Relaxed crystal structures

PdAg2Sn4 (C2/m), relaxed in r2SCAN+rVV10:
{"group": "C2/m", "cell": {"a": 13.044, "b": 4.153, "c": 6.813, "beta": 120.52}, "sites": [["Pd", "2a", 0, 0, 0], ["Ag", "4i", 0.254, 0, 0.2798], ["Sn", "4i", 0.0978, 0, 0.4559], ["Sn", "4i", 0.3818, 0, 0.0527]]}
